Relaxed surfaces of Cs4ZnHg3In2Al2Te12 (C2/c)

Miller indices refer to the conventional cell with roughly a = 12.5 Å, b = 12.6 Å, c = 24.4 Å, beta = 97.4°. A slab's termination, or an adsorbate's site, needn't be the most stable one. Unless it was free, the lattice is the bulk crystal's, which may come from another functional.

A (001) slab (4 Al, 8 Cs, 6 Hg, 4 In, 24 Te and 2 Zn atoms), relaxed in r2SCAN:
48
Lattice="8.8666 0 0 -0.0097 8.8666 0 0 0 37.9026" pbc="T T F"
Te 0.21 1.236 8.13
Te 0.273 5.452 8.166
Cs 4.348 1.116 8.909
Cs 4.197 5.567 9.026
Al 0.132 3.332 9.737
In 0.094 7.788 9.763
Te 6.68 3.355 11.001
Te 6.536 7.744 11.148
Te 2.252 3.254 11.315
Te 2.337 7.874 11.438
Hg 6.73 1.19 12.815
Hg 6.749 5.463 12.868
Zn 2.154 1.186 12.957
Hg 2.15 5.5 13.024
Te 4.366 0.974 14.431
Te 0.071 1.075 14.579
Te 4.499 5.72 14.629
Te 8.819 5.57 14.784
Al 0.006 3.264 16.03
In 4.437 3.292 15.955
Cs 2.227 7.77 17.054
Cs 6.646 7.935 17.1
Te 6.749 3.138 17.617
Te 2.127 3.263 17.62
Te 0.099 7.843 20.282
Te 4.344 7.967 20.285
Cs 4.447 3.17 20.803
Cs -0.001 3.335 20.848
Al 2.221 7.841 21.872
In 6.655 7.813 21.947
Te 2.274 5.535 23.119
Te 2.165 1.164 23.324
Te 6.594 5.385 23.274
Te 6.737 1.265 23.472
Zn 0.082 1.052 24.946
Hg 0.076 5.605 24.878
Hg 4.344 5.642 25.034
Hg 4.373 1.048 25.088
Te 8.756 3.231 26.465
Te 8.841 7.851 26.588
Te 4.556 3.361 26.754
Te 4.413 7.75 26.902
In 2.133 3.317 28.139
Al 2.094 7.773 28.166
Cs 6.896 5.538 28.877
Cs 6.754 1.123 28.993
Te 1.954 5.653 29.737
Te 2.026 1.002 29.773

A (110) slab (8 Al, 16 Cs, 12 Hg, 8 In, 48 Te and 4 Zn atoms), relaxed in r2SCAN:
96
Lattice="8.8666 0 0 -2.236 24.2876 0 0 0 33.5973" pbc="T T F"
Te 5.504 4.625 8.148
Te 1.092 4.375 8.336
Cs 5.846 10.693 8.774
Te 0.844 10.965 8.88
Hg 3.232 5.956 9.15
Te 3.146 16.93 9.097
Hg 7.792 5.9 9.181
Te -1.001 17.218 9.431
In 5.527 16.008 9.951
Cs -1.148 22.521 10.433
In 5.54 3.085 10.507
Te 3.223 1.433 10.646
Te 7.84 1.409 10.591
Al 1.087 3.013 10.601
Cs 3.295 22.608 10.629
Te 3.312 8.137 10.777
Al 0.976 9.454 10.868
Cs 1.053 14.175 10.943
Te 7.674 7.89 11.034
Te 5.57 13.664 11.5
Hg 3.303 17.999 11.686
Zn -1.181 18.231 11.838
Te 1.025 19.765 11.855
Te 5.55 19.851 12.02
Te 1.062 4.399 12.834
Te 5.612 4.479 12.915
Zn 7.813 6.005 12.919
Hg 3.298 6.202 12.87
Te 1.038 10.737 13.207
Cs 5.452 10.225 13.33
Al 5.604 14.968 13.808
Te -1.059 16.405 13.772
Te 3.277 16.19 13.874
In 1.087 21.057 14.325
Al 5.526 21.12 14.314
Te -1.224 22.735 14.429
Te 3.402 22.731 14.481
Cs 3.319 1.666 14.73
Cs 7.749 1.692 14.756
Te 7.587 7.366 15.18
In 1.045 8.898 15.341
Te 3.471 7.543 15.352
Te 5.72 13.192 15.759
Cs 0.926 13.677 15.771
Hg 3.4 17.856 16.113
Hg -1.195 17.841 16.162
Te 5.526 19.659 16.483
Te 1.11 19.502 16.606
Te 5.511 3.968 16.991
Te 1.095 3.811 17.114
Hg 7.816 5.629 17.436
Hg 3.221 5.614 17.484
Cs 5.695 9.793 17.826
Te 0.901 10.278 17.838
Te 3.15 15.927 18.245
In 5.576 14.572 18.257
Te -0.966 16.104 18.417
Cs -1.128 21.778 18.841
Cs 3.302 21.804 18.867
Te 3.219 0.74 19.116
Te 7.845 0.735 19.168
Al 1.095 2.35 19.284
In 5.534 2.414 19.272
Te 3.344 7.28 19.724
Te 7.68 7.066 19.825
Al 1.017 8.502 19.789
Cs 1.169 13.245 20.267
Te 5.583 12.734 20.39
Hg 3.323 17.268 20.727
Zn -1.192 17.465 20.678
Te 1.009 18.991 20.682
Te 5.559 19.071 20.763
Te 1.07 3.619 21.577
Te 5.595 3.706 21.742
Zn 7.802 5.239 21.76
Hg 3.318 5.471 21.911
Te 1.051 9.807 22.097
Te -1.053 15.58 22.563
Cs 5.567 9.296 22.655
Al 5.645 14.017 22.729
Te 3.309 15.333 22.821
Cs 3.326 0.862 22.968
Al 5.534 20.458 22.996
Te 3.398 22.038 22.951
Te -1.219 22.061 23.006
In 1.081 20.385 23.09
Cs 7.769 0.95 23.165
In 1.094 7.462 23.646
Te 7.622 6.252 24.166
Hg 3.389 17.515 24.448
Hg -1.171 17.57 24.416
Te 3.474 6.541 24.501
Te 5.777 12.505 24.718
Cs 0.775 12.777 24.823
Te 5.529 19.095 25.262
Te 1.117 18.845 25.449

A (11-1) slab (8 Al, 16 Cs, 12 Hg, 8 In, 48 Te and 4 Zn atoms), relaxed in r2SCAN:
96
Lattice="8.8666 0 0 -2.2457 25.076 0 0 0 36.5331" pbc="T T F"
Te 5.499 5.066 8.431
Te 1.114 4.844 8.691
Hg 7.82 6.545 8.937
Hg 3.214 6.63 8.926
Te 3.382 9.274 9.578
Te 7.644 9.127 9.851
Al 1.085 10.203 10.172
Te 1.04 12.58 11
In 5.527 4.421 11.184
Cs 5.5 12.424 11.199
Al 1.077 4.391 11.307
Te 7.829 2.917 11.875
Te 3.211 2.969 11.942
Cs 0.723 16.569 12.29
Zn 7.762 8.1 12.41
Hg 3.275 8.195 12.482
Te 5.822 15.767 12.566
Te 1.004 6.531 12.839
Te 5.605 6.623 12.898
Cs -1.18 24.88 12.875
Cs 3.259 25.025 13.015
Te 3.24 19.281 13.555
In 1.011 11.692 13.768
Te -1.044 19.672 13.79
Te 7.55 10.183 13.973
Te 3.475 10.443 14.071
In 5.631 17.99 14.188
Te 0.997 22.899 15.169
Te 5.505 23.07 15.297
Te 0.907 13.906 15.437
Cs 5.676 13.571 15.596
Hg 3.33 21.099 15.569
Zn -1.249 21.441 15.64
Cs 3.303 4.65 15.719
Cs 7.734 4.706 15.748
Te 0.994 1.576 16.492
Te 5.62 1.581 16.521
Cs 1.076 17.652 16.481
Hg 3.234 9.385 16.842
Hg 7.791 9.368 16.774
Al 7.745 0.012 16.946
Te 5.499 7.651 16.868
In 1.056 25.01 16.947
Te 1.096 7.567 17.018
Te 5.572 17.1 16.997
Al 1.013 12.976 17.937
Te -1.097 20.514 18.135
Te 3.33 11.76 18.228
Te 3.262 20.347 18.305
Te 7.689 11.593 18.398
Al 5.578 19.131 18.596
Te 1.02 15.007 19.536
Te 5.495 24.54 19.515
Al 1.092 7.019 19.587
In 5.536 7.097 19.586
Hg 3.358 22.722 19.691
Te 1.092 24.456 19.666
Hg -1.2 22.739 19.759
Te 3.218 5.45 20.012
Te 7.844 5.455 20.041
Cs 5.516 14.455 20.052
Cs 1.104 2.325 20.785
Cs 5.534 2.381 20.814
Zn 7.841 10.666 20.894
Cs 0.915 18.536 20.937
Hg 3.262 11.008 20.965
Te 5.684 18.201 21.096
Te 1.086 9.037 21.236
Te 5.595 9.208 21.364
In 0.96 14.117 22.345
Te 3.117 21.664 22.462
Te -0.959 21.924 22.56
Te 7.636 12.435 22.743
In 5.581 20.415 22.765
Te 3.351 12.826 22.978
Cs 3.333 7.082 23.519
Te 3.232 0.408 23.635
Te 7.834 0.5 23.694
Cs 7.771 7.227 23.658
Te 0.77 16.34 23.967
Hg 3.317 23.912 24.051
Zn -1.171 24.007 24.123
Cs 5.868 15.538 24.243
Te 5.627 4.062 24.591
Te 1.009 4.114 24.658
Al 7.76 2.64 25.226
In 3.31 2.61 25.349
Cs 1.092 19.683 25.334
Te 5.551 19.527 25.533
Al 5.507 21.904 26.361
Te -1.053 22.98 26.682
Te 3.21 22.833 26.956
Hg 5.623 0.401 27.607
Hg 1.017 0.486 27.596
Te 7.723 2.187 27.842
Te 3.338 1.965 28.102

A (111) slab (8 Al, 16 Cs, 12 Hg, 8 In, 48 Te and 4 Zn atoms), relaxed in r2SCAN with the first 68 atoms held:
96
Lattice="8.8666 0 0 -2.2262 26.612 0 0 0 36.0168" pbc="T T F"
Hg 7.826 7.248 12.488
Te 7.859 2.093 12.611
Hg 3.235 7.309 12.55
Te 3.23 2.072 12.712
Te 3.3 18.476 12.722
Te -1.065 18.729 12.722
Al 1.101 3.563 13.26
In 5.553 3.635 13.257
Te 5.739 15.04 13.449
Cs 0.932 15.459 13.752
Cs 5.709 11.153 14.207
Te 0.902 11.572 14.51
In 1.087 22.977 14.702
Al 5.539 23.049 14.699
Te 7.706 7.883 15.238
Te 3.341 8.136 15.237
Te 3.41 24.54 15.247
Te -1.219 24.519 15.348
Hg 3.406 19.303 15.409
Hg -1.185 19.364 15.471
Al 1.024 9.245 15.784
Te 1.027 3.983 15.857
Te 5.632 4.058 16.002
In 5.579 15.568 16.248
Te 5.502 20.959 16.289
Zn 7.822 5.525 16.435
Te 1.139 20.764 16.369
Hg 3.261 5.599 16.47
Cs 3.326 0.839 16.613
Te 3.141 16.786 16.747
Cs 7.744 0.802 16.751
Te -0.97 16.924 16.961
Te 5.632 13.087 17.646
Cs 1.067 13.637 17.777
Cs 5.563 9.275 18.239
Te 0.998 9.825 18.371
Te 7.601 5.988 19.056
Te 3.49 6.126 19.27
Cs -1.114 22.11 19.266
Cs 3.305 22.073 19.403
Hg 3.37 17.313 19.547
Te 5.492 2.148 19.648
Zn -1.191 17.387 19.582
Te 1.128 1.953 19.728
In 1.052 7.344 19.769
Te 0.998 18.854 20.015
Al 5.607 13.667 20.233
Te 5.603 18.929 20.16
Hg 7.816 3.548 20.546
Hg 3.225 3.609 20.608
Te 5.623 25.005 20.668
Te 3.29 14.776 20.78
Te -1.075 15.029 20.779
Te 0.994 24.984 20.77
Al -1.135 26.475 21.318
In 3.317 26.547 21.315
Te 5.729 11.34 21.507
Cs 0.922 11.759 21.81
Cs 5.699 7.453 22.265
Te 0.892 7.872 22.568
In 1.078 19.277 22.76
Al 5.529 19.349 22.756
Te 7.696 4.183 23.295
Te 3.331 4.436 23.295
Te 3.401 20.84 23.304
Te -1.228 20.819 23.406
Hg 3.396 15.603 23.467
Hg -1.195 15.664 23.529
Te 3.196 20.788 8.466
Te -1.027 20.974 8.838
In 5.551 19.544 8.947
Cs 1.015 17.815 9.433
Te 5.632 16.854 9.629
Hg 3.324 20.907 11.269
Te 5.508 6.003 11.468
Zn -1.171 21.071 11.451
Te 1.131 5.713 11.554
Cs -1.13 25.643 11.564
Cs 3.318 25.649 11.577
Te 1.03 22.541 11.954
Te 5.573 22.576 12.126
Al 5.622 17.343 12.212
Al 1.008 5.568 23.805
Te 1.057 0.336 23.891
Te 5.601 0.371 24.062
Cs 1.086 23.875 24.44
Te 1.122 16.909 24.549
Te 5.499 17.199 24.463
Cs 5.534 23.881 24.453
Zn 7.802 1.841 24.566
Hg 3.307 2.005 24.748
Te 0.999 6.058 26.387
Cs 5.616 5.097 26.584
In 1.079 3.368 27.07
Te 7.658 1.938 27.178
Te 3.435 2.124 27.55
